Relaxed structures from a DFT study of interstitial H in amorphous In-Ga-Zn oxide (In:Ga:Zn = 3:1:1)

They can include metastable forms and reference structures, such as a clean host or a free molecule. Learned potentials proposed many of the starting structures, and made any amorphous part.

A periodic cell (Ga14HIn42O98Zn14, charge -1), relaxed in r2SCAN:
169
Lattice="12.9995 0 0 0 12.9995 0 0 0 12.9995" pbc="T T T"
O 12.466 2.434 0.134
O 5.062 5.587 0.138
O 5.454 8.44 0.074
O 2.374 2.459 0.211
In 0.898 4.098 0.328
In 1.68 11.373 0.413
In 8.982 4.716 0.539
O 9.694 2.683 0.607
O 8.934 12.563 0.641
O 8.208 6.792 0.837
In 12.739 8.934 0.839
O 8.696 9.518 0.777
Zn 3.667 1.2 1.026
In 5.525 3.88 1.14
O 3.561 10.452 1.051
Ga 5.235 11.284 1.148
O 11.319 10.836 1.162
Zn 6.997 8.614 1.309
O 2.516 4.91 1.364
O 0.319 7.037 1.5
O 10.949 7.906 1.555
Zn 4.965 6.777 1.728
O 0.933 0.095 1.77
In 11.34 2.667 1.846
O 3.187 7.812 1.81
O 7.424 4.102 1.879
O 4.71 12.859 1.872
O 12.598 4.532 1.966
O 0.871 10.272 2.012
Ga 1.933 6.484 2.09
O 6.444 10.412 2.191
O 4.461 2.516 2.336
O 10.036 5.235 2.299
Ga 11.653 6.235 2.255
Ga 8.985 12.984 2.385
In 10.038 9.644 2.512
In 12.291 12.008 2.666
O 10.68 0.653 2.797
O 7.525 0.97 2.904
O 6.434 7.497 2.855
O 4.911 5.187 3.043
In 8.33 6.43 2.966
In 2.716 9.745 2.992
In 3.195 4.01 3.279
In 5.441 0.955 3.534
In 7.93 2.982 3.477
O 9.016 11.374 3.474
In 1.664 0.594 3.77
O 11.612 2.927 3.825
O 1.744 5.698 3.787
O 9.276 8.156 3.799
O 1.682 2.708 3.883
O 11.712 10.413 3.982
In 0.173 4.163 4.092
O 11.846 6.439 4.126
In 7.026 11.003 4.089
O 2.05 11.51 4.246
Zn 5.806 8.345 4.438
O 1.579 8.683 4.406
O 12.706 0.228 4.517
O 7.851 5.062 4.548
O 4.246 9.647 4.473
O 3.589 0.832 4.663
Ga 10.925 1.492 4.764
O 6.199 2.699 4.751
O 5.694 12.32 4.818
O 9.255 2.404 4.889
In 5.681 5.101 5.031
In 0.611 6.973 5.054
Zn 10.337 11.232 5.114
In 0.516 10.225 5.439
O 3.682 4.172 5.5
In 10.501 7.72 5.45
O 6.917 9.522 5.46
In 3.774 11.702 5.578
O 10.264 0.01 5.846
Zn 9.25 4.16 5.765
O 5.04 7.084 5.77
O 0.475 4.727 6.14
In 3.362 8.461 6.053
In 3.256 2.219 6.199
O 9.892 9.764 6.274
O 11.847 2.147 6.414
Ga 6.802 2.185 6.413
O 12.472 8.294 6.378
O 1.956 7.051 6.635
In 12.77 0.289 6.703
O 1.879 0.678 6.748
Zn 8.18 9.006 6.699
O 2.355 10.237 6.66
O 10.628 4.84 6.834
O 12.4 11.245 6.886
O 7.308 0.541 7.061
O 8.029 3.346 7.13
Ga 12.13 3.839 7.121
In 2.515 5.091 7.111
O 6.292 5.063 7.105
H 7.165 4.568 7.163
Ga 9.118 0.223 7.257
O 5.119 2.166 7.343
O 4.353 11.822 7.61
In 9.905 6.637 7.944
In 5.638 6.999 7.963
O 2.423 3.13 8.065
O 7.557 7.83 8.117
In 10.888 10.395 8.119
In 0.267 7.424 8.174
O 4.027 8.448 8.19
O 9.264 11.722 8.349
In 5.532 0.314 8.392
O 4.141 5.58 8.405
Zn 5.169 3.926 8.53
O 9.635 1.342 8.661
In 3.057 10.346 8.663
O 12.798 0.631 8.828
In 1.99 1.067 8.811
O 12.431 3.651 8.948
O 1.52 5.898 8.912
O 9.893 8.756 8.919
In 8.67 3.139 9.106
O 11.647 6.574 9.15
O 9.077 5.207 9.268
O 1.354 8.798 9.344
Zn 11.475 1.862 9.44
Zn 2.885 7.281 9.412
O 1.967 11.988 9.486
O 6.562 3.083 9.648
Ga 8.258 8.89 9.634
O 3.994 0.948 9.849
In 1.397 4.086 9.898
O 6.662 12.475 9.907
O 11.889 10.674 9.988
Zn 0.116 12.102 9.993
O 6.608 9.521 10.077
In 8.804 12.718 10.167
O 5.95 6.382 10.395
In 11.385 4.985 10.517
O 10.373 3.071 10.637
O 1.524 2.041 10.661
O 4.117 10.6 10.652
O 3.472 4.298 10.791
Zn 0.122 9.244 10.776
Ga 5.907 11.042 10.755
In 7.953 5.814 10.871
Zn 3.327 12.333 10.854
O 8.279 7.848 11.19
O 10.662 0.304 11.262
O 8.206 1.474 11.271
O 3.403 7.239 11.271
O 9.023 10.937 11.331
In 3.56 2.343 11.404
Ga 6.798 2.62 11.427
Ga 4.454 5.73 11.415
Zn 6.185 8.109 11.382
O 0.262 4.838 11.512
Ga 9.909 1.832 12.006
O 10.06 5.796 11.984
In 11.069 11.26 12.026
O 7.558 4.188 12.053
O 11.57 8.991 12.058
O 0.13 12.141 12.066
O 1.403 9.444 12.383
O 5.35 2.375 12.528
In 0.847 1.064 12.575
O 6.298 11.302 12.578
O 2.818 12.958 12.564
In 9.786 7.845 12.72
In 3.378 8.699 12.743
Ga 8.131 11.104 12.973

A periodic cell (Ga14HIn42O98Zn14, charge -1), relaxed in HSE06:
169
Lattice="12.9995 0 0 0 12.9995 0 0 0 12.9995" pbc="T T T"
O 5.433 8.425 0.09
O 2.403 2.449 0.178
O 12.527 2.408 0.181
O 5.029 5.558 0.157
In 0.896 4.076 0.338
In 1.672 11.354 0.426
O 9.756 2.724 0.585
In 8.99 4.729 0.558
O 8.916 12.568 0.677
In 12.73 8.929 0.843
O 8.691 9.52 0.784
O 8.215 6.792 0.854
Zn 3.689 1.194 0.998
In 5.546 3.853 1.112
O 3.552 10.433 1.076
Ga 5.226 11.269 1.147
O 11.32 10.848 1.166
Zn 6.983 8.62 1.319
O 2.486 4.89 1.382
O 0.309 7.044 1.516
O 10.946 7.915 1.553
Zn 4.966 6.75 1.746
O 0.942 0.063 1.79
O 3.17 7.785 1.835
In 11.36 2.654 1.85
O 7.429 4.047 1.853
O 4.726 12.858 1.852
O 12.589 4.541 1.97
O 0.867 10.25 2.01
Ga 1.909 6.463 2.103
O 6.43 10.407 2.199
O 4.483 2.512 2.316
O 10.026 5.261 2.315
Ga 11.647 6.242 2.275
Ga 8.988 12.984 2.412
In 10.043 9.652 2.506
In 12.288 12.01 2.672
O 10.687 0.645 2.806
O 7.525 0.958 2.939
O 6.433 7.491 2.865
In 8.342 6.461 2.978
In 2.688 9.735 3.01
O 4.906 5.17 3.056
In 3.211 3.988 3.265
In 5.433 0.942 3.522
In 7.898 2.977 3.479
O 9.016 11.366 3.478
In 1.663 0.582 3.778
O 1.704 2.694 3.838
O 11.689 2.879 3.81
O 1.733 5.689 3.798
O 9.297 8.171 3.801
O 11.716 10.424 3.983
In 0.21 4.141 4.083
O 11.835 6.479 4.137
In 7.035 11.007 4.075
O 2.056 11.502 4.256
Zn 5.785 8.354 4.439
O 1.557 8.685 4.429
O 12.723 0.206 4.529
O 7.825 5.075 4.522
O 4.211 9.63 4.486
O 3.585 0.829 4.667
O 6.188 2.677 4.748
Ga 10.927 1.495 4.765
O 9.295 2.46 4.824
O 5.68 12.299 4.78
In 5.666 5.115 5.022
In 0.6 6.966 5.057
Zn 10.348 11.241 5.125
O 6.927 9.526 5.427
O 3.673 4.156 5.502
In 10.505 7.746 5.462
In 0.508 10.225 5.458
In 3.783 11.685 5.553
Zn 9.246 4.185 5.733
O 10.225 0.029 5.83
O 5.015 7.089 5.767
O 0.465 4.703 6.129
In 3.33 8.456 6.063
In 3.27 2.212 6.205
O 9.891 9.777 6.288
O 11.848 2.126 6.415
Ga 6.785 2.177 6.409
O 12.483 8.285 6.396
O 1.95 7.025 6.625
In 12.784 0.287 6.702
Zn 8.171 9.018 6.692
O 2.35 10.236 6.668
O 1.874 0.708 6.756
O 10.604 4.777 6.883
O 12.376 11.251 6.88
O 7.303 0.542 7.056
O 8.014 3.349 7.084
Ga 12.135 3.816 7.121
H 7.156 4.576 7.114
In 2.521 5.083 7.118
O 6.29 5.071 7.072
Ga 9.115 0.241 7.265
O 5.12 2.156 7.353
O 4.361 11.831 7.572
In 9.942 6.62 7.926
In 5.607 7.006 7.93
O 2.423 3.135 8.062
O 7.492 7.86 8.1
In 10.869 10.401 8.136
In 0.27 7.407 8.178
O 4.006 8.452 8.188
In 5.531 0.299 8.385
O 4.157 5.573 8.389
O 9.291 11.762 8.37
Zn 5.204 3.935 8.517
In 3.087 10.377 8.643
O 9.615 1.378 8.658
O 12.8 0.631 8.821
In 1.981 1.079 8.809
O 12.442 3.644 8.949
O 1.531 5.895 8.912
O 9.862 8.757 8.898
In 8.696 3.199 9.038
O 11.655 6.558 9.156
O 9.038 5.253 9.251
O 1.328 8.777 9.35
Zn 11.467 1.861 9.437
Zn 2.86 7.314 9.441
O 1.969 11.996 9.463
O 6.618 3.123 9.639
Ga 8.23 8.831 9.617
O 3.994 0.962 9.835
In 1.392 4.088 9.896
O 6.677 12.486 9.891
O 11.888 10.673 9.99
Zn 0.118 12.099 9.981
O 6.632 9.528 10.12
In 8.813 12.739 10.182
O 5.946 6.373 10.433
In 11.394 4.992 10.538
O 10.355 3.105 10.615
O 4.149 10.658 10.58
O 1.534 2.039 10.654
O 3.458 4.314 10.79
Zn 0.115 9.238 10.789
Ga 5.931 11.059 10.753
Zn 3.315 12.352 10.843
In 7.947 5.806 10.881
O 8.282 7.828 11.194
O 10.676 0.34 11.257
O 8.203 1.453 11.315
O 3.403 7.248 11.295
In 3.569 2.366 11.375
Ga 6.831 2.635 11.41
Ga 4.445 5.733 11.429
Zn 6.173 8.108 11.395
O 9.05 10.991 11.366
O 0.262 4.808 11.52
Ga 9.905 1.863 11.986
O 10.067 5.801 11.993
In 11.081 11.279 12.031
O 7.577 4.194 12.067
O 11.563 8.999 12.075
O 0.136 12.139 12.068
O 1.408 9.43 12.403
O 5.36 2.392 12.48
In 0.88 1.049 12.569
O 6.3 11.292 12.583
O 2.805 12.921 12.572
In 9.779 7.845 12.729
In 3.355 8.655 12.807
Ga 8.135 11.116 12.989

A periodic cell (Ga14In42O98Zn14), relaxed in r2SCAN:
168
Lattice="12.9995 0 0 0 12.9995 0 0 0 12.9995" pbc="T T T"
O 4.949 5.546 0.129
O 2.422 2.436 0.238
O 12.505 2.353 0.272
In 0.797 4.043 0.441
O 8.099 6.71 0.386
In 1.726 11.348 0.446
In 9.109 4.604 0.62
O 8.658 9.424 0.581
O 8.844 12.492 0.624
O 9.746 2.586 0.783
In 12.749 8.917 0.864
Zn 3.856 1.228 0.975
In 5.743 3.855 1
Zn 6.908 8.498 1.001
O 3.581 10.395 1.103
O 11.32 10.829 1.102
Ga 5.23 11.277 1.141
O 2.41 4.864 1.442
O 0.245 6.937 1.442
O 10.93 7.994 1.562
O 0.967 0.045 1.767
Zn 4.873 6.663 1.789
O 3.119 7.731 1.829
O 4.824 12.873 1.889
In 11.416 2.406 2.037
O 7.473 4.337 2.009
O 0.86 10.256 2.043
O 6.54 10.359 2.024
O 12.447 4.432 2.192
Ga 1.826 6.434 2.173
Ga 8.963 0.04 2.334
O 4.673 2.543 2.295
Ga 11.601 6.28 2.297
In 9.887 9.75 2.322
O 9.929 5.469 2.35
O 10.741 0.455 2.643
In 12.304 11.932 2.64
O 6.412 7.524 2.688
O 7.675 1.177 2.985
In 8.232 6.488 2.977
In 2.738 9.635 3.031
O 4.874 5.212 3.107
In 3.272 3.924 3.185
O 8.936 11.44 3.419
In 5.588 0.954 3.587
In 7.893 3.176 3.63
In 1.833 0.485 3.712
O 9.09 8.327 3.706
O 1.838 2.609 3.88
O 1.616 5.72 3.869
O 11.458 10.322 3.938
O 12.155 2.267 3.977
In 7.052 10.714 4.013
O 11.751 6.815 4.091
O 2.45 11.472 4.106
In 0.272 4.006 4.162
O 9.702 3.332 4.508
Zn 5.882 8.153 4.459
O 1.369 8.831 4.451
O 4.304 9.41 4.458
O 0.075 12.625 4.6
O 3.736 0.801 4.711
O 7.696 5.298 4.656
O 5.866 12.196 4.698
O 6.218 2.756 4.854
In 10.776 8.474 4.988
Zn 10.219 11.52 5.003
Ga 10.729 2.003 5.121
In 5.564 4.999 5.105
In 0.514 7.046 5.144
In 0.731 10.62 5.388
O 3.523 4.174 5.48
O 6.911 9.389 5.54
In 4.023 11.649 5.542
O 10.146 0.337 5.808
O 5.072 6.971 5.808
Zn 9.028 4.705 5.955
O 0.269 4.842 6.13
In 3.449 8.422 6.144
In 3.217 2.217 6.16
O 9.815 9.961 6.156
O 12.222 8.188 6.556
O 2.471 10.285 6.607
In 12.687 0.435 6.663
O 1.775 0.778 6.716
O 11.694 2.404 6.665
Ga 6.675 2.655 6.697
O 1.935 7.108 6.655
Zn 8.189 9.017 6.87
O 12.403 11.35 6.878
O 8.459 3.154 7.019
O 7.204 0.829 7.126
O 6.154 4.538 7.108
In 2.423 5.114 7.086
O 10.427 5.343 7.11
Ga 11.896 4.198 7.246
Ga 8.998 0.51 7.31
O 4.928 2.177 7.441
O 7.786 7.246 7.645
O 4.431 11.829 7.594
In 5.822 6.638 7.839
In 10.851 10.533 8.008
O 2.319 3.187 8.09
O 4.143 8.471 8.213
In 0.119 7.436 8.291
O 9.292 11.931 8.279
In 5.537 0.37 8.395
O 4.065 5.656 8.37
In 9.621 6.802 8.621
O 9.47 9.053 8.618
In 3.107 10.366 8.616
Zn 4.911 3.856 8.681
O 12.748 0.689 8.809
In 1.969 1.077 8.796
O 9.593 1.46 8.823
O 1.423 5.907 8.899
O 12.311 3.844 9.014
In 8.624 3.301 9.098
Zn 2.9 7.26 9.25
O 1.353 8.802 9.32
O 1.947 11.983 9.433
Zn 11.48 1.97 9.459
O 11.53 6.768 9.482
O 6.55 2.999 9.653
O 9.002 5.178 9.84
O 3.953 0.919 9.852
In 1.36 4.078 9.89
O 11.831 10.665 9.923
Zn 0.082 12.096 9.912
O 6.7 12.495 9.888
O 6.709 9.511 10.065
Ga 8.533 9.376 10.166
In 8.824 12.822 10.163
O 5.933 6.33 10.336
O 3.609 4.225 10.618
O 4.155 10.58 10.556
O 1.494 2.031 10.668
In 11.399 4.977 10.724
Ga 5.925 11.061 10.693
O 10.516 3.013 10.842
Zn 5.489 8.224 10.825
Zn 0.167 9.252 10.767
Zn 3.287 12.291 10.837
O 8.869 7.723 10.865
O 3.528 7.309 11.127
O 8.969 10.872 11.243
O 10.628 0.21 11.362
O 8.232 1.423 11.442
In 3.533 2.31 11.403
Ga 6.817 2.543 11.419
Ga 4.426 5.692 11.375
In 7.706 5.996 11.361
O 0.367 4.799 11.581
O 11.646 9.024 12.035
In 11.138 11.25 12.014
O 0.201 12.11 12.019
Ga 9.954 1.783 12.127
O 7.436 4.095 12.275
O 10.501 5.69 12.446
O 1.43 9.404 12.421
O 5.337 2.288 12.505
O 6.237 11.33 12.519
In 0.904 1.028 12.609
O 2.886 12.912 12.577
In 9.955 7.739 12.686
O 5.418 8.455 12.767
In 3.346 8.627 12.806
Ga 8.021 11.06 12.974
